Relaxed crystal structures

TaReN (P4/nmm), relaxed in r2SCAN:
{"group": "P4/nmm", "origin": 2, "cell": {"a": 3.04, "c": 7.832}, "sites": [["Ta", "2c", 0.25, 0.25, 0.6635], ["Re", "2c", 0.25, 0.25, 0.1058], ["N", "2c", 0.25, 0.25, 0.3769]]}

TiTaN2 (I41/amd), relaxed in r2SCAN:
{"group": "I4_1/amd", "origin": 1, "cell": {"a": 4.319, "c": 8.648}, "sites": [["Ti", "4a", 0, 0, 0], ["Ta", "4b", 0, 0, 0.5], ["N", "8e", 0, 0, 0.2467]]}

Ta3Mo2N2 (I4/mmm), relaxed in r2SCAN:
{"group": "I4/mmm", "cell": {"a": 3.107, "c": 19.01}, "sites": [["Ta", "2a", 0, 0, 0], ["Ta", "4e", 0, 0, 0.1814], ["Mo", "4e", 0, 0, 0.4146], ["N", "4e", 0, 0, 0.2994]]}

Ta6CN2 (P-3m1), relaxed in r2SCAN:
{"group": "P-3m1", "cell": {"a": 3.093, "c": 14.666}, "sites": [["Ta", "2d", "1/3", "2/3", 0.0856], ["Ta", "2d", "1/3", "2/3", 0.4194], ["Ta", "2d", "1/3", "2/3", 0.7501], ["C", "1a", 0, 0, 0], ["N", "2c", 0, 0, 0.3346]]}

Ta6CN2 (P312), relaxed in r2SCAN:
{"group": "P312", "cell": {"a": 5.322, "c": 4.922}, "sites": [["Ta", "6l", 0.3368, 0.0007, 0.2453], ["N", "1a", 0, 0, 0], ["C", "1d", "1/3", "2/3", 0.5], ["N", "1f", "2/3", "1/3", 0.5]]}

Ta5NbCN2 (Cm), relaxed in r2SCAN:
{"group": "Cm", "cell": {"a": 5.311, "b": 9.24, "c": 4.943, "beta": 90}, "sites": [["Nb", "2a", 0.3343, 0, 0.2478], ["Ta", "4b", 0.8326, 0.1675, 0.2458], ["Ta", "2a", 0.667, 0, 0.7468], ["Ta", "4b", 0.1687, 0.1671, 0.7516], ["C", "2a", -0.0011, 0, -0.0016], ["N", "4b", 0.0012, 0.3315, 0.4996]]}

TaNbN (P31m), relaxed in PBEsol:
{"group": "P31m", "cell": {"a": 5.266, "c": 4.928}, "sites": [["Ta", "3c", 0.3332, 0, 0.25], ["Nb", "3c", 0.6668, 0, 0.7539], ["N", "1a", 0, 0, 0.0024], ["N", "2b", "1/3", "2/3", 0.4996]]}

TaNbN (Pca21), relaxed in PBEsol:
{"group": "Pca2_1", "cell": {"a": 6.149, "b": 4.913, "c": 5.219}, "sites": [["Ta", "4a", 0.8744, -0.0041, 0.083], ["Nb", "4a", 0.6252, 0.5035, 0.9155], ["N", "4a", 0.127, 0.752, 0.2494]]}

TaNbN (Pmn21), relaxed in PBEsol:
{"group": "Pmn2_1", "cell": {"a": 3.005, "b": 4.877, "c": 5.375}, "sites": [["Ta", "2a", 0, -0.0096, 0.333], ["Nb", "2a", 0, 0.5088, 0.6574], ["N", "2a", 0, 0.7527, -0.0047]]}

Ta4V2N3 (C2/m), relaxed in PBEsol:
{"group": "C2/m", "cell": {"a": 5.083, "b": 8.974, "c": 4.811, "beta": 93.32}, "sites": [["V", "4i", 0.3289, 0, 0.261], ["Ta", "8j", 0.8223, 0.1643, 0.2418], ["N", "2a", 0, 0, 0], ["N", "4h", 0, 0.3356, 0.5]]}

Ta2Nb3VN3 (Cm), relaxed in PBEsol:
{"group": "Cm", "cell": {"a": 5.178, "b": 9.056, "c": 4.876, "beta": 91.49}, "sites": [["V", "2a", 0.33, 0, 0.255], ["Ta", "4b", 0.8301, 0.1664, 0.2451], ["Nb", "2a", 0.6672, 0, 0.7462], ["Nb", "4b", 0.173, 0.1648, 0.7538], ["N", "2a", 0.0087, 0, 0.0096], ["N", "4b", 0.9962, 0.3346, 0.4891]]}

Ta4V2N3 (C2/m), relaxed in r2SCAN:
{"group": "C2/m", "cell": {"a": 5.118, "b": 9.058, "c": 4.828, "beta": 93.15}, "sites": [["V", "4i", 0.3235, 0, 0.2638], ["Ta", "8j", 0.821, 0.1647, 0.2401], ["N", "2a", 0, 0, 0], ["N", "4h", 0, 0.3337, 0.5]]}
